Relaxed point defects in BaBi2O6 (P-31m)

Each is one defect in a periodic cell, named by the atoms that it adds and removes. Nearby atoms may have rearranged, and its site needn't be the most stable one. Unless it was free, the lattice is the bulk crystal's, which may come from another functional.

N in place of one O atom (Ba6Bi12NO35, charge +1), loosely relaxed in r2SCAN:
54
Lattice="8.4089 4.8549 0 0 9.7098 0 0 0 11.5613" pbc="T T T"
O 4.456 12.024 1.168
O 1.49 3.086 1.538
O 4.883 5.033 1.725
O 4.728 8.126 1.742
O 7.346 12.728 1.743
O 7.201 6.628 1.843
O 7.537 9.595 1.826
O 1.609 6.614 1.926
Bi 2.698 1.581 2.341
N 4.917 9.3 2.291
Bi 5.473 3.212 2.738
Bi 8.35 7.979 2.973
Bi 8.194 11.209 2.991
Bi 5.56 6.369 3.159
Bi 2.445 7.985 3.28
O 4.708 9.318 3.505
O 3.676 2.809 3.764
O 1.074 1.664 3.919
O 6.395 11.473 3.987
O 6.071 4.646 4.19
O 0.452 4.74 4.226
O 3.731 6.562 4.173
O 0.738 7.627 4.412
O 6.715 7.609 4.367
Ba 2.761 4.58 5.729
Ba 8.23 5.019 5.812
Ba 5.824 9.779 5.931
O 4.952 4.968 7.338
O 7.29 12.682 7.341
O 4.44 11.635 7.371
O 1.638 3.032 7.542
O 1.771 6.689 7.506
O 7.304 6.834 7.53
O 4.523 8.007 7.481
O 2.071 9.762 7.458
O 7.758 9.743 7.582
Bi 5.556 3.318 8.514
Bi 5.537 6.562 8.636
Bi 2.758 1.652 8.673
Bi 0.009 6.569 8.654
Bi 2.771 8.163 8.662
Bi 8.382 8.138 8.819
O 3.846 3.091 9.755
O 6.147 4.909 9.783
O 3.813 6.753 9.844
O 1.02 8.005 9.842
O 6.701 11.819 9.823
O 3.495 9.772 9.859
O 1.064 1.867 9.958
O 0.519 4.968 10
O 6.633 7.828 9.966
Ba 5.816 9.983 11.33
Ba 8.044 4.905 11.475
Ba 2.807 4.849 11.558

N in place of one O atom (Ba6Bi12NO35, charge +3), loosely relaxed in r2SCAN:
54
Lattice="8.4089 4.8549 0 0 9.7098 0 0 0 11.5613" pbc="T T T"
Ba 2.745 5.043 0.043
Ba 5.982 9.495 0.05
O 3.133 9.752 0.811
O 1.778 3.116 1.57
O 7.348 6.881 1.626
O 1.743 7.004 1.741
O 7.91 9.839 1.684
O 7.287 12.749 1.824
O 5.044 4.882 1.913
O 4.556 7.91 1.856
Bi 3.027 1.802 2.813
Bi 0.154 3.309 2.837
Bi 0.04 6.527 2.972
Bi 5.762 6.606 2.979
Bi 2.902 7.961 3.185
Bi 5.839 3.479 3.27
O 1.26 1.89 3.944
O 0.819 4.914 4.049
O 6.846 8.013 4.082
O 3.338 9.699 4.115
O 4.05 3.099 4.203
O 6.58 5.094 4.25
O 1.087 7.846 4.249
O 6.715 11.545 4.203
O 4.063 6.664 4.284
Ba 2.748 4.842 5.842
Ba 5.553 9.683 5.819
Ba 0.269 0.198 5.864
O 1.614 2.949 7.393
O 7.249 6.733 7.435
O 4.82 4.823 7.543
O 1.627 6.665 7.466
O 4.467 7.865 7.505
O 7.629 9.721 7.505
O 4.505 11.505 7.596
O 7.306 12.792 7.553
O 2.241 9.713 7.673
Bi 2.719 7.952 8.648
Bi 8.324 8.094 8.647
Bi 2.724 1.762 8.684
Bi 5.567 3.24 8.741
Bi 5.556 6.449 8.652
Bi 8.303 11.327 8.697
O 0.996 1.823 9.84
O 3.793 3.035 9.941
O 0.572 4.837 9.886
O 6.109 4.873 9.943
O 3.879 6.813 9.939
O 6.675 7.732 9.901
O 1.047 7.823 9.905
O 6.619 11.576 9.961
O 3.422 9.756 10.269
N 2.57 9.711 11.279
Ba 8.111 4.87 11.537

N in place of one O atom (Ba6Bi12NO35, charge +2, atomic moments summing to 0.9 μB), loosely relaxed in r2SCAN:
54
Lattice="8.4089 4.8549 0 0 9.7098 0 0 0 11.5613" pbc="T T T"
O 4.391 11.868 1.329
O 1.51 3.048 1.589
O 4.867 4.946 1.739
O 4.787 8.144 1.697
O 7.279 12.688 1.707
O 1.577 6.603 1.802
O 7.204 6.597 1.82
O 7.542 9.61 1.764
N 4.997 9.309 2.242
Bi 2.689 1.687 2.611
Bi 5.506 3.212 2.829
Bi 8.29 8.01 2.927
Bi 8.205 11.213 2.944
Bi 5.56 6.347 3.125
Bi 2.465 7.99 3.082
O 4.684 9.376 3.434
O 3.717 2.935 3.918
O 1.016 1.693 3.987
O 6.446 11.475 4.028
O 3.712 6.61 4.067
O 0.471 4.747 4.164
O 6.133 4.686 4.203
O 0.807 7.676 4.29
O 6.672 7.665 4.298
Ba 2.683 4.767 5.819
Ba 8.258 4.935 5.886
Ba 5.799 9.759 5.96
O 4.947 4.951 7.339
O 7.279 12.656 7.347
O 4.465 11.589 7.426
O 1.747 6.733 7.505
O 7.302 6.836 7.494
O 4.505 7.986 7.47
O 2.078 9.767 7.485
O 1.678 3.052 7.556
O 7.785 9.748 7.556
Bi 5.557 3.313 8.528
Bi 5.539 6.556 8.622
Bi 2.762 1.652 8.701
Bi 0.002 6.565 8.67
Bi 2.779 8.166 8.684
Bi 8.384 8.13 8.79
O 3.876 3.059 9.806
O 6.156 4.917 9.774
O 3.817 6.738 9.841
O 6.634 7.831 9.933
O 1.036 7.979 9.861
O 3.476 9.765 9.896
O 6.729 11.867 9.862
O 1.056 1.879 9.962
O 0.498 4.954 9.997
Ba 5.815 9.97 11.258
Ba 8.074 4.867 11.429
Ba 2.77 4.842 11.502

N in place of one O atom (Ba6Bi12NO35, charge -1), loosely relaxed in r2SCAN:
54
Lattice="8.4089 4.8549 0 0 9.7098 0 0 0 11.5613" pbc="T T T"
Ba 7.931 4.844 0.001
Ba 2.862 4.83 0.092
O 4.347 11.929 1.113
O 5.175 4.868 1.413
O 4.222 8.426 1.5
O 7.288 12.434 1.504
O 1.609 3.197 1.749
O 7.596 9.465 1.864
O 7.565 6.42 2.002
O 1.658 6.642 1.973
N 4.812 9.33 2.217
Bi 2.671 11.244 2.413
Bi 5.497 12.88 2.596
Bi 8.212 11.156 2.945
Bi 5.511 6.419 3.025
Bi 8.408 7.922 3.143
O 4.767 9.083 3.445
Bi 2.434 7.965 3.465
O 3.798 2.709 3.744
O 6.365 11.401 3.865
O 5.974 4.614 4.06
O 1.288 1.796 4.186
O 0.446 4.795 4.315
O 3.521 6.471 4.336
O 0.5 7.749 4.31
O 6.889 7.483 4.527
Ba 2.853 4.364 5.606
Ba 8.061 5.103 5.684
Ba 5.935 9.707 5.813
O 4.988 5.012 7.289
O 4.423 11.667 7.344
O 7.304 12.722 7.336
O 1.758 6.729 7.514
O 4.529 8.074 7.485
O 2.018 9.813 7.477
O 1.632 3.131 7.619
O 7.317 6.89 7.572
O 7.687 9.779 7.674
Bi 5.554 3.354 8.474
Bi 5.527 6.606 8.627
Bi 2.743 1.694 8.681
Bi 0.01 6.614 8.67
Bi 2.764 8.21 8.654
Bi 8.37 8.18 8.895
O 3.849 3.151 9.724
O 6.143 4.949 9.74
O 3.788 6.763 9.813
O 3.532 9.816 9.829
O 6.698 11.898 9.823
O 1.026 8.051 9.855
O 1.066 1.898 10.008
O 6.599 7.863 10.005
O 0.516 5.025 10.055
Ba 5.891 10.075 11.41
